Relaxed structures from a DFT study of Se on N's site at the intrinsic stacking fault on (111) in GaN (F-43m)

They can include metastable forms and reference structures, such as a clean host or a free molecule. Learned potentials proposed many of the starting structures, and made any amorphous part.

A guest at one site (Ga96N95Se, charge +1), relaxed in r2SCAN:
192
Lattice="9.543 -5.5097 0 0 11.0193 0 0 0 20.7713" pbc="T T T"
N 4.784 -2.761 1.947
N 7.92 -2.69 1.949
Se 0 0.001 1.939
N 3.252 -0.003 1.949
N 6.362 0.001 1.934
N 4.759 2.749 1.947
N 7.914 2.696 1.949
N 1.623 2.819 1.949
N 0 5.525 1.947
N 3.181 5.511 1.934
N 6.291 5.507 1.949
N 1.629 8.206 1.949
Ga 6.365 -3.674 2.609
Ga 4.828 -0.936 2.605
Ga 7.94 -0.859 2.605
Ga 3.178 1.836 2.609
Ga 6.318 1.798 2.605
Ga 4.715 4.574 2.605
Ga 1.603 4.651 2.605
Ga 3.225 7.308 2.605
Ga 0 7.351 2.609
Ga 1.883 -1.086 2.727
Ga 0 2.176 2.727
Ga 7.66 4.423 2.727
N 6.367 -3.675 4.551
N 1.63 -0.94 4.617
N 4.782 -0.926 4.555
N 7.955 -0.903 4.555
N 3.175 1.835 4.551
N 6.348 1.833 4.555
N 0 1.884 4.617
N 1.588 4.607 4.555
N 4.76 4.583 4.555
N 7.913 4.57 4.617
N 3.194 7.343 4.555
N 0 7.354 4.551
Ga 7.945 -4.586 5.22
Ga 6.374 -1.837 5.211
Ga 1.598 0.924 5.22
Ga 4.764 0.91 5.211
Ga 7.948 0.931 5.211
Ga 3.168 3.673 5.211
Ga 1.595 6.441 5.211
Ga 4.779 6.419 5.211
Ga 0 9.176 5.22
Ga 3.224 -1.86 5.262
Ga 6.319 3.649 5.262
Ga 0 3.724 5.262
N 7.953 -4.59 7.158
N 3.194 -1.843 7.183
N 6.367 -1.837 7.152
N 1.59 0.92 7.158
N 4.767 0.916 7.152
N 7.951 0.925 7.152
N 0 3.69 7.183
N 3.176 3.673 7.152
N 6.348 3.667 7.183
N 1.591 6.435 7.152
N 4.775 6.426 7.152
N 0 9.184 7.158
Ga 4.785 -2.761 7.819
Ga 7.953 -2.753 7.814
Ga 0 0.001 7.81
Ga 3.181 0.001 7.814
Ga 6.362 0.002 7.805
Ga 4.758 2.748 7.819
Ga 1.59 2.757 7.814
Ga 7.952 2.757 7.814
Ga 0 5.527 7.819
Ga 3.181 5.511 7.805
Ga 6.362 5.51 7.814
Ga 1.591 8.266 7.814
N 0 0.002 9.749
N 6.362 0.002 9.746
N 3.181 5.511 9.746
N 4.776 -2.756 9.755
N 7.952 -2.753 9.751
N 3.181 0.002 9.751
N 1.591 2.756 9.751
N 4.767 2.754 9.755
N 7.953 2.756 9.751
N 0 5.516 9.755
N 6.362 5.512 9.751
N 1.59 8.266 9.751
Ga 7.952 -4.59 10.396
Ga 3.182 -1.835 10.393
Ga 6.363 -1.833 10.398
Ga 1.59 0.92 10.396
Ga 4.772 0.918 10.398
Ga 7.95 0.921 10.398
Ga 0 3.676 10.393
Ga 3.179 3.676 10.398
Ga 6.361 3.674 10.393
Ga 1.592 6.43 10.398
Ga 4.771 6.428 10.398
Ga 0 9.185 10.396
N 7.952 -4.589 12.338
N 3.179 -1.834 12.335
N 6.361 -1.833 12.34
N 1.591 0.92 12.338
N 4.773 0.92 12.34
N 7.951 0.918 12.34
N 0 3.673 12.335
N 3.182 3.676 12.34
N 6.363 3.676 12.335
N 1.591 6.428 12.34
N 4.769 6.43 12.34
N 0 9.184 12.338
Ga 4.768 -2.751 12.975
Ga 7.952 -2.752 12.975
Ga 0 0.002 12.974
Ga 3.182 0.002 12.975
Ga 6.362 0.002 12.984
Ga 1.591 2.757 12.975
Ga 4.775 2.759 12.975
Ga 7.952 2.756 12.975
Ga 0 5.507 12.975
Ga 3.181 5.511 12.984
Ga 6.361 5.511 12.975
Ga 1.591 8.265 12.975
N 7.95 -2.753 14.923
N 4.762 -2.748 14.922
N 0 0.002 14.922
N 3.182 0.004 14.923
N 6.362 0.002 14.933
N 1.593 2.757 14.923
N 4.781 2.762 14.922
N 7.954 2.754 14.923
N 0 5.5 14.922
N 3.181 5.511 14.933
N 6.36 5.514 14.923
N 1.589 8.264 14.923
Ga 6.351 -3.665 15.549
Ga 3.192 1.844 15.549
Ga 0 7.335 15.549
Ga 1.593 -0.918 15.553
Ga 4.769 -0.914 15.57
Ga 7.951 -0.92 15.57
Ga 0 1.841 15.553
Ga 6.365 1.839 15.57
Ga 1.591 4.59 15.57
Ga 4.774 4.595 15.57
Ga 7.95 4.592 15.553
Ga 3.178 7.348 15.57
N 6.338 -3.658 17.496
N 1.591 -0.917 17.508
N 4.767 -0.912 17.523
N 7.951 -0.923 17.523
N 0 1.839 17.507
N 6.368 1.84 17.523
N 3.205 1.852 17.496
N 1.592 4.587 17.523
N 4.776 4.597 17.523
N 7.952 4.592 17.507
N 0 7.32 17.496
N 3.175 7.349 17.523
Ga 7.921 -4.572 18.096
Ga 1.622 0.938 18.096
Ga 0 9.147 18.096
Ga 3.179 -1.834 18.161
Ga 6.355 -1.832 18.16
Ga 4.778 0.924 18.16
Ga 7.953 0.912 18.16
Ga 0 3.673 18.161
Ga 3.188 3.678 18.16
Ga 6.363 3.675 18.161
Ga 1.59 6.422 18.16
Ga 4.765 6.433 18.16
N 7.913 -4.568 20.052
N 3.18 -1.835 20.12
N 6.358 -1.835 20.116
N 1.63 0.942 20.052
N 4.773 0.923 20.116
N 7.954 0.916 20.116
N 0 3.673 20.12
N 3.185 3.674 20.116
N 6.363 3.675 20.12
N 1.589 6.426 20.116
N 4.769 6.432 20.116
N 0 9.139 20.052
Ga 0 0.001 20.388
Ga 4.773 -2.755 20.763
Ga 7.951 -2.742 20.756
Ga 3.192 -0.003 20.756
Ga 6.362 0.001 20.753
Ga 7.943 2.749 20.756
Ga 1.592 2.768 20.756
Ga 4.77 2.755 20.763
Ga 0 5.513 20.763
Ga 3.181 5.511 20.753
Ga 6.351 5.506 20.756
Ga 1.6 8.259 20.756

A guest at one site (Ga96N95Se, charge +1), relaxed in r2SCAN:
192
Lattice="9.543 -5.5097 0 0 11.0193 0 0 0 20.7713" pbc="T T T"
Ga 7.956 -2.756 0.012
Ga 6.418 -0.017 0.008
Ga 9.531 0.059 0.008
Ga 7.908 2.716 0.008
Ga 4.768 2.754 0.011
Ga 6.306 5.492 0.008
Ga 3.193 5.569 0.008
Ga 4.816 8.226 0.008
Ga 1.591 8.27 0.011
Ga 3.474 -0.168 0.129
Ga 1.591 3.094 0.13
Ga 9.25 5.342 0.13
N 4.785 -2.759 1.958
N 7.958 -2.757 1.954
N 3.221 -0.022 2.02
N 6.373 -0.008 1.958
N 1.59 2.802 2.02
N 4.766 2.752 1.954
N 7.939 2.751 1.958
N 0.003 5.525 1.958
N 3.178 5.525 1.958
N 6.351 5.501 1.958
N 9.503 5.488 2.02
N 1.59 8.272 1.954
Ga 9.536 -3.668 2.623
Ga 7.965 -0.919 2.614
Ga 3.188 1.842 2.623
Ga 6.354 1.828 2.614
Ga 9.538 1.85 2.614
Ga 4.759 4.59 2.614
Ga 6.37 7.337 2.614
Ga 3.186 7.359 2.614
Ga 1.591 10.094 2.623
Ga 4.815 -0.942 2.665
Ga 1.591 4.642 2.665
Ga 7.909 4.568 2.665
N 6.367 -3.676 4.555
N 1.591 -0.917 4.561
N 4.785 -0.925 4.587
N 7.958 -0.919 4.555
N 0 1.837 4.562
N 3.181 1.837 4.561
N 6.358 1.834 4.555
N 1.591 4.608 4.587
N 4.766 4.59 4.555
N 7.939 4.585 4.587
N -0.001 7.353 4.555
N 3.182 7.353 4.555
Ga 7.953 -4.591 5.216
Ga 3.182 -1.835 5.216
Ga 6.376 -1.843 5.221
Ga 1.591 0.919 5.212
Ga 4.772 0.918 5.216
Ga 7.953 0.919 5.204
Ga 0.001 3.675 5.216
Ga 3.18 3.674 5.216
Ga 6.348 3.666 5.221
Ga 1.591 6.445 5.221
Ga 4.772 6.429 5.204
Ga -0.001 9.184 5.216
N 7.953 0.919 7.146
N 4.772 6.429 7.146
N 7.953 -4.59 7.155
N 3.181 -1.836 7.155
N 6.367 -1.838 7.158
N 1.591 0.919 7.153
N 4.772 0.92 7.155
N 0 3.674 7.155
N 3.181 3.674 7.155
N 6.358 3.671 7.158
N 1.591 6.434 7.158
N 0.001 9.184 7.155
Ga 4.772 -2.755 7.799
Ga 7.955 -2.755 7.806
Ga 0 0.001 7.802
Ga 3.181 0.001 7.801
Ga 6.364 0.001 7.799
Ga 1.591 2.756 7.802
Ga 4.77 2.755 7.806
Ga 7.952 2.754 7.799
Ga -0.001 5.512 7.799
Ga 3.182 5.512 7.799
Ga 6.36 5.511 7.799
Ga 1.591 8.268 7.806
N 4.771 -2.756 9.741
N 7.952 -2.753 9.747
N 0 0.001 9.744
N 3.182 0.001 9.743
N 6.363 0.002 9.741
N 9.541 0.001 9.741
N 1.591 2.756 9.744
N 4.773 2.756 9.747
N 7.953 2.754 9.741
N 3.183 5.511 9.741
N 6.361 5.512 9.741
N 1.591 8.264 9.747
Ga 7.951 -4.591 10.383
Ga 3.182 -1.837 10.383
Ga 6.359 -1.834 10.382
Ga 1.591 0.919 10.382
Ga 4.773 0.919 10.383
Ga 7.953 0.919 10.388
Ga 0 3.676 10.383
Ga 3.182 3.676 10.383
Ga 6.366 3.676 10.382
Ga 1.591 6.425 10.382
Ga 4.772 6.429 10.388
Ga -0.001 9.182 10.383
N 7.951 -4.588 12.329
N 6.353 -1.83 12.327
N 9.54 -1.835 12.329
N 1.591 0.919 12.328
N 4.773 0.921 12.329
N 7.953 0.919 12.336
N 3.184 3.674 12.329
N 6.371 3.679 12.327
N 1.591 6.418 12.327
N 4.772 6.429 12.336
N 0.001 9.181 12.329
N 3.18 9.181 12.329
Ga 4.769 -2.754 12.972
Ga 7.942 -2.748 12.952
Ga 3.184 -0.001 12.956
Ga 6.36 0.003 12.972
Ga 1.591 2.758 12.956
Ga 4.782 2.762 12.952
Ga 7.955 2.756 12.972
Ga -0.001 5.508 12.972
Ga 3.182 5.508 12.972
Ga 6.364 5.513 12.972
Ga 9.541 5.509 12.956
Ga 1.591 8.253 12.952
N 4.766 -2.752 14.926
N 7.929 -2.74 14.899
N -0.001 0 14.91
N 3.182 0 14.91
N 6.358 0.005 14.926
N 9.541 -0.005 14.926
N 1.591 2.757 14.91
N 4.795 2.77 14.899
N 7.958 2.757 14.926
N 3.183 5.505 14.926
N 6.366 5.515 14.926
N 1.591 8.238 14.899
Ga 9.511 -3.654 15.499
Ga 3.213 1.856 15.499
Ga 1.591 10.065 15.499
Ga 6.356 -3.668 15.563
Ga 4.77 -0.917 15.563
Ga 7.946 -0.914 15.563
Ga 6.368 1.841 15.563
Ga 1.591 4.591 15.563
Ga 4.778 4.596 15.563
Ga 7.954 4.593 15.563
Ga 0 7.34 15.563
Ga 3.181 7.34 15.563
N 6.36 -3.669 17.519
N 9.504 -3.65 17.455
N 4.771 -0.917 17.523
N 7.949 -0.917 17.519
N 6.364 1.84 17.519
N 3.22 1.86 17.455
N 1.591 4.592 17.523
N 4.775 4.593 17.519
N 7.953 4.593 17.523
N 0.002 7.344 17.519
N 3.179 7.344 17.519
N 1.591 10.057 17.455
Ga 1.591 0.919 17.791
Ga 3.191 -1.843 18.158
Ga 6.364 -1.837 18.166
Ga 9.542 -1.824 18.159
Ga 4.782 0.915 18.158
Ga 7.953 0.919 18.155
Ga 3.182 3.686 18.159
Ga 6.36 3.673 18.166
Ga 9.534 3.667 18.159
Ga 1.591 6.431 18.166
Ga 4.772 6.429 18.155
Ga 7.942 6.424 18.159
N 6.375 -1.843 20.121
N 9.511 -1.772 20.123
Se 1.59 0.919 20.114
N 4.843 0.915 20.123
N 7.953 0.919 20.108
N 9.504 3.615 20.123
N 3.213 3.738 20.123
N 6.349 3.667 20.121
N 1.591 6.444 20.121
N 4.772 6.429 20.108
N 7.882 6.425 20.123
N 3.22 9.124 20.123
